Relaxed structures: R-3m RbNdS2(10-14) on F-43m CdTe(110)

3 cells of RbNdS2(10-14) on 4 of CdTe(110), with [20-2-1] along [1-10]; the film is strained by +3.7% and +2.1% in the plane and −1.0% along its normal. The learned potential PET-MAD placed the film on the substrate, for up to three pairs of terminations. DFT then relaxed up to 6 Å on each side of the interface, with the rest of the substrate held and the rest of the film rigid, and the same atoms of each slab alone.

The interface (40 Cd, 18 Nd, 18 Rb, 36 S and 40 Te atoms), relaxed in r2SCAN+rVV10:
152
Lattice="9.2304 0 0 0 13.0538 0 0 0 53.76" pbc="T T F"
Te 4.613 5.041 7.075
Te 9.228 5.041 7.075
Te 4.613 11.568 7.075
Te 9.228 11.568 7.075
Cd 2.304 3.733 7.881
Cd 6.919 3.733 7.881
Cd 2.304 10.26 7.881
Cd 6.919 10.26 7.881
Cd 4.614 6.459 9.495
Cd 9.229 6.459 9.495
Cd 4.614 12.986 9.495
Cd 9.229 12.986 9.495
Te 2.305 1.579 9.623
Te 6.92 1.579 9.623
Te 2.305 8.106 9.623
Te 6.92 8.106 9.623
Cd 2.308 3.264 11.885
Cd 6.923 3.264 11.885
Te 0 4.895 11.885
Te 4.615 4.895 11.885
Cd 2.308 9.79 11.885
Cd 6.923 9.79 11.885
Te 0 11.422 11.885
Te 4.615 11.422 11.885
Cd 0 0 14.193
Cd 4.615 0 14.193
Te 2.308 1.632 14.193
Te 6.923 1.632 14.193
Cd 0 6.527 14.193
Cd 4.615 6.527 14.193
Te 2.308 8.159 14.193
Te 6.923 8.159 14.193
Cd 2.308 3.264 16.5
Cd 6.923 3.264 16.5
Te 0 4.895 16.5
Te 4.615 4.895 16.5
Cd 2.308 9.79 16.5
Cd 6.923 9.79 16.5
Te 0 11.422 16.5
Te 4.615 11.422 16.5
Cd 0 0 18.808
Cd 4.615 0 18.808
Te 2.308 1.632 18.808
Te 6.923 1.632 18.808
Cd 0 6.527 18.808
Cd 4.615 6.527 18.808
Te 2.308 8.159 18.808
Te 6.923 8.159 18.808
Cd 2.308 3.264 21.116
Cd 6.923 3.264 21.116
Te 0 4.895 21.116
Te 4.615 4.895 21.116
Cd 2.308 9.79 21.116
Cd 6.923 9.79 21.116
Te 0 11.422 21.116
Te 4.615 11.422 21.116
Cd 0 0 23.423
Cd 4.615 0 23.423
Te 2.308 1.632 23.423
Te 6.923 1.632 23.423
Cd 0 6.527 23.423
Cd 4.615 6.527 23.423
Te 2.308 8.159 23.423
Te 6.923 8.159 23.423
Cd 6.985 9.931 25.605
Cd 2.108 3.257 25.74
Te 4.608 4.715 25.651
Cd 2.218 9.797 25.692
Te 4.566 11.385 25.662
Cd 7.081 3.245 25.754
Te 0.024 11.515 25.79
Te 9.193 5.084 25.942
Cd 4.636 6.9 27.302
Cd 4.508 0.468 27.435
Te 2.361 8.245 27.992
Te 6.793 8.458 27.969
Te 6.93 1.604 28.072
Te 2.14 1.707 28.078
Cd 9.136 6.944 28.269
Cd 9.181 12.86 28.312
S 8.959 11.627 30.585
Rb 2.526 4.849 30.703
S 8.996 7.014 30.879
Nd 7.038 9.319 31.143
S 8.975 2.822 31.208
Rb 2.561 9.457 31.164
Rb 2.541 0.621 31.264
Nd 7.107 0.758 31.257
S 5.149 2.84 31.442
Nd 7.129 4.885 31.373
S 5.211 7.125 31.371
S 5.23 11.517 31.359
S 7.093 9.323 33.938
S 7.044 0.619 34.05
S 7.039 4.99 34.089
Rb 0.55 7.107 34.133
Rb 0.507 11.521 34.137
Nd 5.074 2.8 34.233
Nd 5.082 7.152 34.183
Nd 5.14 11.503 34.196
Rb 0.517 2.816 34.273
S 3.19 0.6 34.422
S 3.181 4.981 34.39
S 3.19 9.341 34.399
S 5.115 2.834 37.056
S 5.115 7.185 37.056
S 5.115 11.537 37.056
Nd 3.149 0.603 37.248
Nd 3.149 4.954 37.248
Nd 3.149 9.305 37.248
Rb 7.761 0.598 37.251
Rb 7.761 4.949 37.251
Rb 7.761 9.3 37.251
S 1.179 2.716 37.444
S 1.179 7.067 37.444
S 1.179 11.418 37.444
S 3.129 0.658 40.092
S 3.129 5.01 40.092
S 3.129 9.361 40.092
Nd 1.162 2.778 40.285
Rb 5.774 2.773 40.288
Nd 1.162 7.13 40.285
Rb 5.774 7.125 40.288
Nd 1.162 11.481 40.285
Rb 5.774 11.476 40.288
S 8.423 0.54 40.481
S 8.423 4.891 40.481
S 8.423 9.243 40.481
S 1.067 2.752 43.216
S 1.067 7.104 43.216
S 1.067 11.455 43.216
Rb 3.693 0.583 43.373
Nd 8.365 0.577 43.4
Rb 3.693 4.934 43.373
Nd 8.365 4.928 43.4
Rb 3.693 9.286 43.373
Nd 8.365 9.28 43.4
S 6.358 2.753 43.509
S 6.358 7.104 43.509
S 6.358 11.456 43.509
S 8.15 0.575 46.26
Nd 6.142 2.752 46.286
S 8.15 4.926 46.26
Nd 6.142 7.104 46.286
S 8.15 9.278 46.26
Nd 6.142 11.455 46.286
S 4.338 0.58 46.583
Rb 1.632 2.752 46.569
S 4.338 4.932 46.583
Rb 1.632 7.103 46.569
S 4.338 9.283 46.583
Rb 1.632 11.454 46.569

The strained slab of R-3m RbNdS2(10-14) alone (18 Nd, 18 Rb and 36 S atoms), relaxed in r2SCAN+rVV10:
72
Lattice="9.2304 0 0 0 13.0538 0 0 0 28.8" pbc="T T F"
Rb 2.468 0.625 6.628
Rb 2.467 4.976 6.629
Rb 2.468 9.328 6.629
S 8.921 2.8 6.673
S 8.921 7.152 6.673
S 8.922 11.503 6.673
Nd 7.146 0.625 7.015
S 5.171 2.801 6.995
Nd 7.145 4.976 7.015
S 5.171 7.152 6.995
Nd 7.146 9.327 7.015
S 5.171 11.504 6.995
S 6.95 0.625 9.723
S 6.95 4.976 9.723
S 6.949 9.327 9.723
Rb 0.44 2.794 9.845
Nd 4.979 2.8 9.82
Rb 0.439 7.144 9.845
Nd 4.978 7.151 9.82
Rb 0.438 11.497 9.846
Nd 4.978 11.502 9.82
S 3.081 0.623 10.008
S 3.081 4.974 10.008
S 3.081 9.325 10.008
S 4.976 2.831 12.689
S 4.976 7.183 12.689
S 4.976 11.534 12.689
Nd 3.01 0.6 12.882
Rb 7.622 0.595 12.885
Rb 7.622 4.946 12.885
Nd 3.01 4.951 12.882
Nd 3.01 9.303 12.882
Rb 7.622 9.298 12.885
S 1.039 2.713 13.078
S 1.039 7.065 13.078
S 1.039 11.416 13.078
S 2.99 0.656 15.726
S 2.99 5.007 15.726
S 2.99 9.358 15.726
Nd 1.023 2.776 15.918
Rb 5.635 2.771 15.921
Nd 1.023 7.127 15.918
Rb 5.635 7.122 15.921
Nd 1.023 11.478 15.918
Rb 5.635 11.473 15.921
S 8.283 0.538 16.114
S 8.283 4.889 16.114
S 8.283 9.24 16.114
S 0.928 2.75 18.849
S 0.928 7.101 18.849
S 0.928 11.452 18.849
Rb 3.554 0.581 19.006
Nd 8.225 0.575 19.033
Rb 3.554 4.932 19.006
Nd 8.225 4.926 19.033
Rb 3.554 9.283 19.006
Nd 8.225 9.277 19.033
S 6.219 2.75 19.142
S 6.219 7.102 19.142
S 6.219 11.453 19.142
S 8.01 0.573 21.894
Nd 6.002 2.75 21.92
S 8.01 4.924 21.894
Nd 6.002 7.101 21.92
S 8.01 9.275 21.894
Nd 6.002 11.452 21.92
S 4.199 0.578 22.216
Rb 1.493 2.749 22.203
S 4.199 4.929 22.216
Rb 1.493 7.101 22.203
S 4.199 9.28 22.216
Rb 1.493 11.452 22.203
